Relaxed surfaces of Al2C (P63/mmc)

Miller indices refer to the conventional cell with roughly a = 3.1 Å, c = 9.4 Å. A slab's termination, or an adsorbate's site, needn't be the most stable one. Unless it was free, the lattice is the bulk crystal's, which may come from another functional.

A (10-10) slab (20 Al and 10 C atoms), relaxed in r2SCAN:
30
Lattice="3.1217 0 0 0 9.329 0 0 0 26.536" pbc="T T F"
Al 0 5.699 7.135
Al 0 8.294 7.135
C 1.561 4.75 7.862
C 1.561 9.243 7.862
Al 0 1.03 8.688
Al 0 3.634 8.688
Al 1.561 5.691 9.732
Al 1.561 8.302 9.732
C 0 0.033 10.559
C 0 4.632 10.559
Al 1.561 1.035 11.475
Al 1.561 3.629 11.475
Al 0 5.687 12.363
Al 0 8.307 12.363
C 1.561 0 13.268
C 1.561 4.664 13.268
Al 0 1.022 14.173
Al 0 3.642 14.173
Al 1.561 5.7 15.061
Al 1.561 8.294 15.061
C 0 4.697 15.977
C 0 9.296 15.977
Al 1.561 1.027 16.804
Al 1.561 3.638 16.804
Al 0 5.695 17.848
Al 0 8.298 17.848
C 1.561 0.086 18.674
C 1.561 4.579 18.674
Al 0 1.034 19.401
Al 0 3.63 19.401

A (20-21) slab (32 Al and 16 C atoms), relaxed in r2SCAN with the first 22 atoms held:
48
Lattice="3.1217 0 0 1.5608 18.8528 0 0 0 25.7368" pbc="T T F"
Al 1.561 14.215 10.598
C 3.122 8.457 10.674
Al 1.561 2.699 10.75
Al 1.561 16.806 10.973
C 3.122 13.073 11.343
Al 1.561 9.341 11.713
Al 3.122 4.595 11.936
C 3.122 17.69 12.012
Al 1.561 11.932 12.088
Al 3.122 7.186 12.311
C 1.561 3.453 12.681
Al 1.561 18.573 13.05
C 1.561 8.07 13.35
Al 3.122 13.828 13.273
Al 3.122 2.312 13.426
Al 3.122 16.419 13.649
C 1.561 12.686 14.018
Al 3.122 8.953 14.388
Al 1.561 4.207 14.611
C 1.561 17.302 14.687
Al 3.122 11.544 14.764
Al 1.561 6.799 14.986
Al 3.122 8.15 6.95
C 1.561 8.836 7.996
Al 3.122 14.591 8.078
Al 3.122 17.179 8.454
C 1.561 13.535 8.65
Al 3.122 9.756 9.008
Al 3.122 12.322 9.341
C 1.561 18.024 9.305
Al 1.561 4.961 9.476
Al 1.561 7.576 9.625
C 3.122 3.872 10.039
Al 1.561 0.142 10.31
C 3.122 3.069 15.381
Al 3.122 18.188 15.683
Al 1.561 1.884 16.033
C 3.122 7.732 16.038
Al 1.561 13.435 16.03
Al 1.561 16.011 16.392
C 3.122 12.226 16.713
Al 1.561 8.567 16.895
Al 3.122 3.752 17.289
Al 1.561 11.157 17.273
C 3.122 16.998 17.384
C 1.561 2.615 18.028
Al 1.561 17.832 18.234
Al 3.122 1.543 18.62
